Relaxed structures from a DFT study of Be in place of Al at the 180° domain wall on (10-10) in wurtzite AlN

They can include metastable forms and reference structures, such as a clean host or a free molecule. Learned potentials proposed many of the starting structures, and made any amorphous part.

The defect with the wall at one place (Al215BeN216, charge -1), relaxed in r2SCAN+rVV10:
432
Lattice="14.9181 0 0 0 12.4148 0 -0.0006 1.5534 24.2525" pbc="T T T"
N 2.712 2.243 0.939
Al 4.632 2.243 0.942
N 7.685 2.243 0.938
Al 9.606 2.242 0.94
N 12.657 2.242 0.936
Al 14.578 2.242 0.939
N 2.712 5.346 0.938
Al 4.632 5.346 0.942
N 7.686 5.346 0.937
Al 9.606 5.346 0.94
N 12.658 5.346 0.934
Al 14.579 5.346 0.937
N 2.712 8.45 0.938
Al 4.632 8.45 0.942
N 7.686 8.45 0.937
Al 9.606 8.45 0.94
N 12.658 8.45 0.935
Al 14.579 8.451 0.937
N 2.712 11.553 0.939
Al 4.632 11.554 0.942
N 7.685 11.554 0.938
Al 9.606 11.554 0.94
N 12.657 11.554 0.936
Al 14.578 11.554 0.939
N 0.242 0.691 1.813
Al 2.13 0.691 1.799
N 5.215 0.691 1.813
Al 7.103 0.691 1.799
N 10.188 0.691 1.812
Al 12.076 0.691 1.797
N 0.242 3.794 1.812
Al 2.13 3.794 1.799
N 5.215 3.795 1.813
Al 7.103 3.794 1.799
N 10.188 3.794 1.812
Al 12.077 3.794 1.797
N 0.241 6.898 1.811
Al 2.13 6.898 1.799
N 5.215 6.898 1.813
Al 7.103 6.898 1.798
N 10.188 6.898 1.812
Al 12.077 6.898 1.796
N 0.242 10.002 1.812
Al 2.13 10.002 1.799
N 5.215 10.002 1.813
Al 7.103 10.002 1.799
N 10.188 10.002 1.812
Al 12.077 10.002 1.797
N 2.721 0.691 3.601
Al 4.617 0.691 3.608
N 7.694 0.691 3.601
Al 9.591 0.691 3.607
N 12.666 0.691 3.6
Al 14.563 0.691 3.607
N 2.721 3.795 3.601
Al 4.618 3.794 3.608
N 7.694 3.795 3.601
Al 9.591 3.794 3.607
N 12.666 3.795 3.6
Al 14.563 3.795 3.607
N 2.721 6.898 3.601
Al 4.617 6.898 3.607
N 7.694 6.898 3.6
Al 9.591 6.898 3.607
N 12.666 6.898 3.599
Al 14.563 6.898 3.606
N 2.721 10.002 3.601
Al 4.618 10.002 3.608
N 7.694 10.002 3.601
Al 9.591 10.002 3.607
N 12.666 10.002 3.6
Al 14.563 10.002 3.607
N 0.234 2.243 4.498
Al 2.131 2.243 4.49
N 5.207 2.243 4.498
Al 7.104 2.243 4.49
N 10.18 2.243 4.498
Al 12.077 2.243 4.49
N 0.234 5.347 4.498
Al 2.131 5.346 4.49
N 5.207 5.346 4.498
Al 7.104 5.346 4.49
N 10.18 5.346 4.498
Al 12.077 5.346 4.489
N 0.234 8.45 4.498
N 5.207 8.45 4.498
N 10.18 8.45 4.498
Al 12.077 8.45 4.49
Al 2.131 8.45 4.49
Al 7.104 8.45 4.49
N 0.234 11.554 4.498
Al 2.131 11.554 4.49
N 5.207 11.554 4.498
Al 7.104 11.554 4.49
N 10.18 11.554 4.498
Al 12.077 11.554 4.49
N 2.728 2.243 6.286
Al 4.616 2.243 6.298
N 7.701 2.243 6.286
Al 9.59 2.243 6.299
N 12.673 2.243 6.286
Al 14.562 2.243 6.299
N 2.728 5.346 6.286
Al 4.616 5.346 6.298
N 7.702 5.346 6.286
Al 9.59 5.346 6.299
N 12.674 5.346 6.286
Al 14.562 5.346 6.299
N 2.728 8.45 6.286
Al 4.616 8.45 6.298
N 7.702 8.45 6.286
Al 9.59 8.45 6.299
N 12.673 8.45 6.286
Al 14.562 8.45 6.299
N 2.728 11.554 6.286
Al 4.616 11.554 6.298
N 7.702 11.554 6.286
Al 9.59 11.554 6.299
N 12.674 11.554 6.286
Al 14.562 11.554 6.299
N 0.224 0.691 7.163
Al 2.145 0.691 7.157
N 5.198 0.691 7.16
Al 7.119 0.691 7.156
N 10.171 0.691 7.162
Al 12.092 0.691 7.157
N 0.224 3.795 7.163
Al 2.145 3.795 7.157
N 5.198 3.795 7.16
Al 7.119 3.795 7.156
N 10.171 3.795 7.162
Al 12.092 3.795 7.157
N 0.225 6.898 7.162
Al 2.145 6.898 7.156
N 5.199 6.898 7.16
Al 7.119 6.898 7.156
N 10.171 6.898 7.162
Al 12.092 6.898 7.157
N 0.225 10.002 7.162
Al 2.145 10.002 7.156
N 5.199 10.002 7.16
Al 7.119 10.002 7.156
N 10.171 10.002 7.162
Al 12.092 10.002 7.157
Al 0.325 0.692 9.046
N 2.245 0.691 9.033
Al 5.297 0.691 9.041
N 7.218 0.691 9.033
Al 10.271 0.692 9.043
N 12.191 0.692 9.034
Al 0.325 3.794 9.046
N 2.245 3.795 9.033
Al 5.297 3.795 9.041
N 7.218 3.795 9.033
Al 10.271 3.794 9.043
N 12.191 3.794 9.034
Al 0.325 6.897 9.044
N 2.245 6.898 9.033
Al 5.297 6.898 9.041
N 7.218 6.898 9.033
Al 10.271 6.898 9.043
N 12.191 6.898 9.035
Al 0.325 10.004 9.044
N 2.245 10.003 9.033
Al 5.297 10.003 9.041
N 7.218 10.002 9.033
Al 10.271 10.003 9.043
N 12.191 10.003 9.035
Al 2.824 2.243 9.902
N 4.713 2.243 9.906
Al 7.798 2.243 9.901
N 9.687 2.243 9.91
Al 12.772 2.243 9.905
N 14.66 2.243 9.913
Al 2.824 5.346 9.902
N 4.714 5.347 9.906
Al 7.799 5.346 9.901
N 9.687 5.346 9.909
Al 12.772 5.345 9.905
N 14.66 5.346 9.912
Al 2.825 8.45 9.9
N 4.714 8.45 9.906
Al 7.799 8.45 9.9
N 9.687 8.45 9.909
Al 12.772 8.45 9.902
N 14.66 8.45 9.908
Al 2.824 11.555 9.902
N 4.714 11.554 9.906
Al 7.798 11.555 9.901
N 9.687 11.555 9.909
Al 12.772 11.556 9.905
N 14.66 11.555 9.912
Al 0.338 2.243 11.717
N 2.234 2.243 11.695
Al 5.308 2.243 11.706
N 7.205 2.243 11.696
Al 10.286 2.243 11.709
N 12.18 2.243 11.699
Al 0.339 5.341 11.715
N 2.234 5.347 11.695
Al 5.31 5.345 11.705
N 7.206 5.346 11.696
Al 10.286 5.344 11.709
N 12.18 5.344 11.7
Al 0.339 8.451 11.707
N 2.235 8.451 11.694
Al 5.311 8.45 11.704
N 7.207 8.45 11.695
Al 10.285 8.45 11.707
N 12.18 8.451 11.697
Al 0.339 11.56 11.715
N 2.234 11.554 11.695
Al 5.309 11.556 11.705
N 7.206 11.555 11.696
Al 10.286 11.557 11.709
N 12.18 11.557 11.7
Al 2.815 3.794 12.6
N 4.717 3.795 12.59
Al 7.791 3.794 12.597
N 9.691 3.794 12.596
Al 12.772 3.792 12.605
N 14.668 3.793 12.605
Al 2.819 6.898 12.594
N 4.72 6.899 12.591
Al 7.793 6.898 12.594
N 9.692 6.898 12.593
Al 12.768 6.897 12.597
N 14.666 6.899 12.593
Al 2.819 10.003 12.594
N 4.72 10.002 12.591
Al 7.793 10.003 12.594
N 9.692 10.003 12.593
Al 12.768 10.004 12.597
N 14.666 10.002 12.593
Al 2.815 13.108 12.6
N 4.717 13.106 12.59
Al 7.791 13.107 12.597
N 9.691 13.107 12.596
Al 12.772 13.11 12.605
N 14.668 13.108 12.605
Al 0.333 3.77 14.427
N 2.234 3.799 14.382
Al 5.294 3.791 14.39
N 7.196 3.795 14.384
Al 10.287 3.789 14.394
N 12.181 3.789 14.392
Al 0.335 6.894 14.392
N 2.234 6.901 14.382
Al 5.305 6.897 14.388
N 7.204 6.899 14.384
Al 10.281 6.896 14.39
N 12.177 6.898 14.386
Al 0.335 10.007 14.392
N 2.234 10.001 14.382
Al 5.305 10.004 14.388
N 7.204 10.003 14.384
Al 10.281 10.005 14.39
N 12.177 10.004 14.386
Al 0.333 13.131 14.427
N 2.234 13.103 14.382
Al 5.294 13.111 14.39
N 7.196 13.106 14.384
Al 10.287 13.112 14.394
N 12.181 13.112 14.392
Al 2.779 2.243 15.31
N 4.702 2.243 15.279
Al 7.783 2.243 15.283
N 9.677 2.243 15.281
Al 12.815 2.244 15.31
N 14.689 2.244 15.335
Al 2.814 5.344 15.283
N 4.715 5.349 15.278
Al 7.789 5.344 15.282
N 9.688 5.345 15.281
Al 12.772 5.342 15.284
N 14.664 5.351 15.278
Al 2.819 8.451 15.281
N 4.719 8.451 15.279
Al 7.792 8.451 15.281
N 9.69 8.451 15.28
Al 12.768 8.451 15.282
N 14.665 8.451 15.277
Al 2.814 11.558 15.282
N 4.715 11.553 15.278
Al 7.789 11.557 15.282
N 9.688 11.557 15.281
Al 12.772 11.56 15.284
N 14.664 11.551 15.278
Be 0.364 2.244 17.072
N 2.188 2.244 17.072
Al 5.282 2.244 17.072
N 7.188 2.244 17.072
Al 10.278 2.244 17.072
N 12.155 2.244 17.072
Al 0.331 5.304 17.075
Al 5.293 5.342 17.074
N 7.195 5.347 17.071
Al 10.286 5.34 17.075
N 12.181 5.339 17.074
N 2.233 5.351 17.069
Al 0.334 8.451 17.072
N 2.233 8.451 17.071
Al 5.303 8.451 17.073
N 7.203 8.451 17.072
Al 10.282 8.451 17.073
N 12.179 8.451 17.073
Al 0.332 11.598 17.075
N 2.233 11.551 17.069
Al 5.293 11.559 17.074
N 7.195 11.554 17.072
Al 10.286 11.562 17.075
N 12.181 11.562 17.074
N 14.69 3.748 17.939
N 14.69 13.154 17.939
Al 2.779 3.77 17.951
N 4.702 3.796 17.968
Al 7.783 3.794 17.964
N 9.677 3.795 17.967
Al 12.815 3.771 17.95
Al 2.815 6.894 17.963
N 4.716 6.9 17.968
Al 7.792 6.896 17.964
N 9.69 6.897 17.965
Al 12.774 6.891 17.962
N 14.668 6.891 17.961
Al 2.815 10.008 17.963
N 4.716 10.001 17.968
Al 7.792 10.005 17.964
N 9.69 10.005 17.965
Al 12.774 10.011 17.962
N 14.668 10.011 17.961
Al 2.779 13.132 17.951
N 4.702 13.106 17.968
Al 7.783 13.108 17.964
N 9.678 13.107 17.967
Al 12.815 13.131 17.95
Al 0.331 3.775 19.717
N 12.181 3.793 19.75
Al 0.331 13.127 19.717
N 12.181 13.11 19.75
N 2.233 3.795 19.764
Al 5.292 3.795 19.754
N 7.196 3.795 19.759
Al 10.285 3.793 19.75
Al 0.333 6.892 19.751
N 2.232 6.9 19.76
Al 5.302 6.898 19.759
N 7.204 6.899 19.759
Al 10.281 6.897 19.757
N 12.179 6.898 19.757
Al 0.333 10.01 19.751
N 2.232 10.003 19.76
Al 5.302 10.004 19.759
N 7.204 10.003 19.759
Al 10.281 10.005 19.757
N 12.179 10.004 19.757
N 2.233 13.107 19.764
Al 5.292 13.107 19.754
N 7.196 13.107 19.759
Al 10.285 13.109 19.75
Al 2.818 2.244 20.643
Al 7.793 2.244 20.643
Al 12.776 2.244 20.639
Al 2.819 5.343 20.642
Al 7.795 5.345 20.644
Al 12.776 5.34 20.637
N 14.669 5.339 20.646
Al 2.822 8.451 20.645
Al 7.797 8.451 20.645
Al 12.772 8.451 20.641
N 14.667 8.451 20.65
Al 2.819 11.559 20.642
Al 7.795 11.558 20.644
Al 12.776 11.562 20.636
N 14.669 11.563 20.646
N 4.716 2.244 20.658
N 9.689 2.244 20.652
N 14.665 2.244 20.658
N 4.717 5.349 20.657
N 9.691 5.345 20.652
N 4.719 8.451 20.657
N 9.692 8.451 20.653
N 4.717 11.553 20.657
N 9.691 11.557 20.652
Al 0.339 2.244 22.443
N 2.227 2.244 22.447
Al 5.309 2.244 22.45
N 7.198 2.244 22.444
Al 10.284 2.244 22.446
N 12.171 2.244 22.441
Al 0.338 5.343 22.44
N 2.227 5.348 22.445
Al 5.309 5.347 22.45
N 7.199 5.348 22.443
Al 10.286 5.346 22.447
N 12.173 5.346 22.439
Al 0.338 8.451 22.445
N 2.227 8.451 22.444
N 7.199 8.451 22.443
Al 10.285 8.451 22.449
N 12.173 8.451 22.441
Al 0.338 11.56 22.44
N 2.227 11.555 22.444
Al 5.309 11.555 22.45
N 7.199 11.555 22.443
Al 10.286 11.556 22.447
N 12.173 11.556 22.439
Al 5.31 8.451 22.451
Al 2.809 3.796 23.308
N 4.731 3.796 23.32
Al 7.783 3.795 23.308
N 9.703 3.796 23.317
Al 12.758 3.795 23.305
N 14.677 3.795 23.318
Al 2.809 6.899 23.308
N 4.73 6.899 23.319
Al 7.784 6.899 23.308
N 9.704 6.899 23.316
Al 12.758 6.898 23.304
N 14.677 6.898 23.314
Al 2.809 10.004 23.308
N 4.73 10.003 23.319
Al 7.784 10.004 23.308
N 9.704 10.004 23.316
Al 12.758 10.005 23.304
N 14.677 10.005 23.314
Al 2.809 13.107 23.308
N 4.731 13.107 23.32
Al 7.783 13.107 23.308
N 9.703 13.107 23.317
Al 12.758 13.108 23.305
N 14.677 13.107 23.318

The defect with the wall at one place (Al215BeN216, charge -1), relaxed in r2SCAN+rVV10:
432
Lattice="14.9181 0 0 0 12.4148 0 -0.0006 1.5534 24.2525" pbc="T T T"
N 2.719 2.242 0.944
N 7.693 2.242 0.942
N 12.666 2.242 0.941
N 2.719 5.347 0.944
N 7.693 5.346 0.942
N 12.666 5.346 0.941
N 2.72 8.45 0.943
N 7.693 8.45 0.942
N 12.665 8.45 0.942
N 2.72 11.553 0.943
N 7.693 11.554 0.942
N 12.666 11.553 0.942
Al 4.639 2.242 0.952
Al 9.613 2.242 0.95
Al 14.586 2.241 0.953
Al 4.639 5.347 0.952
Al 9.613 5.347 0.95
Al 14.586 5.348 0.953
Al 4.639 8.45 0.952
Al 9.614 8.45 0.95
Al 14.586 8.451 0.954
Al 4.639 11.553 0.952
Al 9.614 11.553 0.95
Al 14.586 11.553 0.954
N 0.25 0.69 1.821
Al 2.138 0.689 1.813
N 5.223 0.69 1.818
Al 7.112 0.69 1.81
N 10.197 0.691 1.815
Al 12.086 0.69 1.81
N 0.251 3.794 1.817
Al 2.139 3.794 1.811
N 5.223 3.794 1.817
Al 7.112 3.794 1.809
N 10.196 3.794 1.815
Al 12.085 3.794 1.809
N 0.25 6.899 1.821
Al 2.138 6.9 1.813
N 5.223 6.899 1.818
Al 7.112 6.899 1.81
N 10.197 6.898 1.815
Al 12.086 6.899 1.81
N 0.25 10.002 1.821
Al 2.138 10.002 1.814
N 5.224 10.002 1.819
Al 7.112 10.002 1.81
N 10.197 10.002 1.815
Al 12.086 10.002 1.811
N 2.73 0.688 3.609
Al 4.625 0.688 3.618
N 7.704 0.691 3.605
Al 9.601 0.689 3.614
N 12.676 0.691 3.604
Al 14.572 0.685 3.624
N 2.731 3.794 3.606
Al 4.625 3.795 3.616
N 7.703 3.795 3.604
Al 9.599 3.795 3.614
N 12.675 3.795 3.603
Al 14.571 3.795 3.616
N 2.73 6.901 3.609
Al 4.625 6.901 3.618
N 7.704 6.899 3.605
Al 9.601 6.9 3.614
N 12.676 6.898 3.604
Al 14.572 6.904 3.624
N 2.73 10.002 3.608
Al 4.624 10.002 3.618
N 7.705 10.002 3.605
Al 9.602 10.002 3.615
N 12.677 10.002 3.604
Al 14.573 10.002 3.626
N 0.245 2.243 4.502
Al 2.143 2.241 4.505
N 5.218 2.242 4.502
Al 7.117 2.242 4.503
N 10.19 2.243 4.5
Al 12.091 2.242 4.503
N 0.245 5.346 4.502
Al 2.143 5.348 4.505
N 5.218 5.347 4.502
Al 7.117 5.347 4.503
N 10.191 5.346 4.5
Al 12.091 5.347 4.503
N 10.193 8.45 4.499
N 0.242 8.452 4.514
Al 2.138 8.454 4.514
N 5.219 8.451 4.505
Al 7.119 8.451 4.506
Al 12.095 8.452 4.509
N 0.242 11.552 4.514
Al 2.138 11.55 4.514
N 5.219 11.553 4.505
Al 7.119 11.553 4.506
N 10.193 11.554 4.499
Al 12.095 11.552 4.509
N 2.733 2.242 6.295
Al 4.629 2.24 6.299
N 7.706 2.243 6.293
Al 9.605 2.241 6.297
N 12.676 2.244 6.291
Al 14.575 2.238 6.3
N 2.733 5.348 6.295
Al 4.629 5.349 6.299
N 7.706 5.347 6.293
Al 9.605 5.348 6.297
N 12.676 5.345 6.291
Al 14.575 5.351 6.3
N 12.677 8.447 6.291
N 2.729 8.456 6.301
Al 4.623 8.456 6.303
N 7.714 8.45 6.293
Al 9.616 8.455 6.299
Al 14.578 8.475 6.336
N 2.729 11.548 6.301
Al 4.623 11.548 6.303
Al 9.616 11.55 6.299
Al 14.578 11.529 6.336
N 7.714 11.554 6.293
N 12.677 11.557 6.291
N 0.246 0.695 7.186
Al 2.138 0.686 7.193
N 5.221 0.689 7.19
Al 7.121 0.688 7.191
N 10.195 0.693 7.187
Al 12.096 0.688 7.191
N 0.245 3.795 7.186
Al 2.141 3.795 7.191
N 5.22 3.795 7.189
Al 7.117 3.795 7.19
N 10.191 3.795 7.188
Al 12.092 3.795 7.19
N 0.246 6.895 7.186
Al 2.138 6.904 7.193
N 5.221 6.901 7.19
Al 7.121 6.901 7.191
N 10.195 6.896 7.187
Al 12.096 6.902 7.191
N 0.221 10.002 7.244
Al 2.095 10.002 7.219
N 5.232 10.002 7.189
Al 7.127 10.002 7.191
N 10.208 10.002 7.188
Al 12.131 10.002 7.219
Al 14.579 0.648 8.983
N 2.729 0.683 8.983
Al 4.624 0.684 8.983
N 7.715 0.691 8.98
Al 9.617 0.686 8.983
N 12.677 0.694 8.978
N 2.731 3.795 8.982
Al 4.628 3.795 8.982
N 7.707 3.795 8.981
Al 9.607 3.795 8.982
N 12.677 3.795 8.98
Al 14.576 3.795 8.981
N 2.729 6.906 8.983
Al 4.624 6.906 8.983
N 7.715 6.898 8.98
Al 9.617 6.904 8.983
N 12.677 6.895 8.978
Al 14.579 6.942 8.984
N 2.754 10.002 8.981
Al 4.632 10.002 8.981
N 7.721 10.002 8.98
Al 9.628 10.002 8.981
N 12.722 10.002 8.981
Be 14.546 10.002 8.981
N 0.22 8.497 9.848
N 0.22 11.507 9.848
N 0.242 2.235 9.87
Al 2.136 2.235 9.87
N 5.22 2.241 9.874
Al 7.118 2.24 9.873
N 10.194 2.244 9.877
Al 12.095 2.238 9.872
N 5.22 5.348 9.874
Al 7.118 5.349 9.873
N 10.194 5.345 9.877
N 0.242 5.354 9.87
Al 2.136 5.355 9.87
Al 12.095 5.351 9.872
Al 2.095 8.475 9.859
N 5.232 8.451 9.876
Al 7.127 8.452 9.873
N 10.208 8.45 9.877
Al 12.131 8.476 9.86
Al 2.095 11.529 9.859
Al 12.131 11.529 9.86
N 5.232 11.554 9.876
Al 7.127 11.552 9.873
N 10.208 11.555 9.877
Al 14.579 8.471 11.626
Al 14.579 11.534 11.626
N 2.731 2.242 11.666
Al 4.629 2.241 11.665
N 7.706 2.243 11.668
Al 9.607 2.242 11.667
N 12.677 2.244 11.668
Al 14.577 2.236 11.66
N 2.731 5.348 11.666
Al 4.629 5.349 11.665
N 7.706 5.347 11.668
Al 9.607 5.348 11.667
N 12.677 5.346 11.668
Al 14.577 5.354 11.66
N 2.729 8.453 11.659
Al 4.624 8.453 11.659
N 7.714 8.451 11.668
Al 9.618 8.451 11.663
N 12.677 8.451 11.672
N 2.729 11.551 11.659
Al 4.624 11.552 11.659
N 7.714 11.554 11.668
Al 9.618 11.553 11.663
N 12.677 11.554 11.672
Al 2.134 6.906 12.545
Al 2.134 10.002 12.548
Al 2.134 13.099 12.545
N 0.243 3.795 12.559
Al 2.137 3.795 12.55
N 5.217 3.795 12.562
Al 7.113 3.795 12.554
N 10.191 3.795 12.565
Al 12.088 3.795 12.553
N 0.241 6.907 12.555
N 5.219 6.901 12.561
Al 7.115 6.901 12.553
N 10.193 6.897 12.566
Al 12.091 6.903 12.551
N 0.245 10.002 12.567
N 5.22 10.002 12.561
Al 7.117 10.002 12.552
N 10.194 10.002 12.567
Al 12.092 10.002 12.552
N 0.241 13.097 12.555
N 5.219 13.104 12.561
Al 7.115 13.103 12.553
N 10.193 13.107 12.566
Al 12.091 13.101 12.551
N 2.737 3.795 14.349
N 2.736 6.9 14.347
Al 14.572 6.904 14.349
N 2.738 10.002 14.35
N 2.736 13.105 14.347
Al 14.572 13.101 14.349
Al 4.624 3.795 14.357
N 7.71 3.795 14.352
Al 9.6 3.795 14.36
N 12.683 3.795 14.353
Al 14.572 3.795 14.354
Al 4.624 6.9 14.356
N 7.711 6.899 14.352
Al 9.601 6.899 14.359
N 12.683 6.899 14.353
Al 4.625 10.002 14.355
N 7.711 10.002 14.352
Al 9.601 10.002 14.358
N 12.682 10.002 14.356
Al 14.571 10.002 14.352
Al 4.624 13.105 14.356
N 7.711 13.106 14.352
Al 9.601 13.106 14.359
N 12.683 13.106 14.353
N 0.233 2.241 15.222
Al 2.152 2.242 15.212
N 5.206 2.243 15.225
Al 7.126 2.243 15.217
N 10.179 2.243 15.228
Al 12.101 2.243 15.217
N 0.233 5.349 15.222
Al 2.152 5.349 15.213
N 5.206 5.348 15.225
Al 7.126 5.348 15.217
N 10.179 5.347 15.228
Al 12.101 5.348 15.217
N 0.233 8.451 15.227
Al 2.152 8.452 15.214
N 5.207 8.451 15.225
Al 7.127 8.451 15.217
N 10.179 8.45 15.229
Al 12.101 8.451 15.217
N 0.233 11.554 15.227
Al 2.152 11.553 15.214
N 5.207 11.554 15.225
Al 7.127 11.554 15.217
N 10.179 11.555 15.228
Al 12.101 11.554 15.217
Al 0.332 2.243 17.099
N 2.252 2.243 17.096
Al 5.304 2.243 17.101
N 7.224 2.244 17.099
Al 10.279 2.244 17.103
N 12.198 2.244 17.1
Al 0.332 5.348 17.099
N 2.252 5.348 17.096
Al 5.304 5.348 17.101
N 7.224 5.347 17.099
Al 10.279 5.347 17.103
N 12.198 5.347 17.1
Al 0.332 8.451 17.101
N 2.253 8.451 17.097
Al 5.304 8.451 17.101
N 7.225 8.451 17.099
Al 10.278 8.451 17.103
N 12.198 8.451 17.101
Al 0.332 11.555 17.101
N 2.253 11.555 17.097
Al 5.304 11.555 17.101
N 7.225 11.555 17.099
Al 10.278 11.555 17.103
N 12.198 11.555 17.1
Al 2.833 3.796 17.958
N 4.722 3.796 17.973
Al 7.807 3.796 17.96
N 9.695 3.795 17.974
Al 12.781 3.796 17.96
N 14.669 3.795 17.972
Al 2.834 6.899 17.959
N 4.722 6.899 17.973
Al 7.807 6.899 17.96
N 9.695 6.899 17.974
Al 12.781 6.899 17.96
N 14.669 6.899 17.974
Al 2.834 10.003 17.959
N 4.723 10.003 17.974
Al 7.807 10.003 17.96
N 9.695 10.003 17.975
Al 12.78 10.003 17.96
N 14.669 10.003 17.974
Al 2.834 13.106 17.958
N 4.722 13.107 17.973
Al 7.807 13.107 17.96
N 9.695 13.107 17.974
Al 12.781 13.107 17.96
N 14.669 13.107 17.973
Al 0.347 3.796 19.767
N 2.244 3.796 19.761
Al 5.319 3.796 19.768
N 7.216 3.796 19.762
Al 10.293 3.796 19.769
N 12.19 3.796 19.762
Al 0.347 6.899 19.768
N 2.244 6.899 19.761
Al 5.319 6.899 19.768
N 7.216 6.899 19.762
Al 10.293 6.899 19.769
N 12.189 6.899 19.762
Al 0.347 10.003 19.768
N 2.244 10.003 19.762
Al 5.319 10.003 19.768
N 7.216 10.003 19.762
Al 10.293 10.003 19.769
N 12.189 10.003 19.763
Al 0.347 13.107 19.768
N 2.244 13.107 19.761
Al 5.319 13.107 19.768
N 7.216 13.107 19.762
Al 10.293 13.107 19.769
N 12.189 13.107 19.762
Al 2.833 2.244 20.651
N 4.73 2.244 20.659
Al 7.806 2.244 20.651
N 9.703 2.244 20.659
Al 12.779 2.244 20.651
N 14.676 2.244 20.659
Al 2.833 5.347 20.651
N 4.73 5.347 20.659
Al 7.806 5.347 20.651
N 9.703 5.347 20.659
Al 12.779 5.347 20.651
N 14.676 5.347 20.659
Al 2.833 8.451 20.651
N 4.73 8.451 20.659
Al 7.806 8.451 20.651
N 9.703 8.451 20.659
Al 12.779 8.451 20.651
N 14.676 8.451 20.66
Al 2.833 11.555 20.651
N 4.73 11.555 20.659
Al 7.806 11.555 20.651
N 9.703 11.555 20.659
Al 12.779 11.555 20.651
N 14.676 11.555 20.66
N 2.237 2.244 22.447
N 7.208 2.244 22.447
N 12.182 2.244 22.447
N 2.236 5.348 22.448
N 7.208 5.348 22.447
N 12.182 5.348 22.447
N 2.236 8.451 22.447
N 7.208 8.451 22.447
N 12.182 8.451 22.447
N 2.236 11.555 22.447
N 7.208 11.555 22.447
N 12.182 11.555 22.447
Al 0.348 2.244 22.46
Al 5.32 2.244 22.46
Al 10.294 2.244 22.46
Al 0.348 5.347 22.461
Al 5.32 5.348 22.46
Al 10.294 5.347 22.46
Al 0.348 8.452 22.461
Al 5.32 8.451 22.46
Al 10.294 8.451 22.46
Al 0.348 11.555 22.461
Al 5.32 11.555 22.46
Al 10.294 11.555 22.46
Al 2.818 3.796 23.319
N 4.739 3.796 23.323
Al 7.791 3.796 23.317
N 9.711 3.796 23.322
Al 12.765 3.796 23.318
N 14.685 3.795 23.323
Al 2.818 6.9 23.319
N 4.738 6.899 23.323
Al 7.791 6.9 23.317
N 9.711 6.899 23.322
Al 12.765 6.9 23.318
N 14.685 6.9 23.323
Al 2.818 10.003 23.319
N 4.739 10.003 23.323
Al 7.791 10.003 23.317
N 9.711 10.003 23.322
Al 12.765 10.003 23.318
N 14.685 10.003 23.324
Al 2.818 13.107 23.319
N 4.739 13.107 23.323
Al 7.791 13.107 23.317
N 9.711 13.107 23.322
Al 12.765 13.107 23.318
N 14.685 13.107 23.324
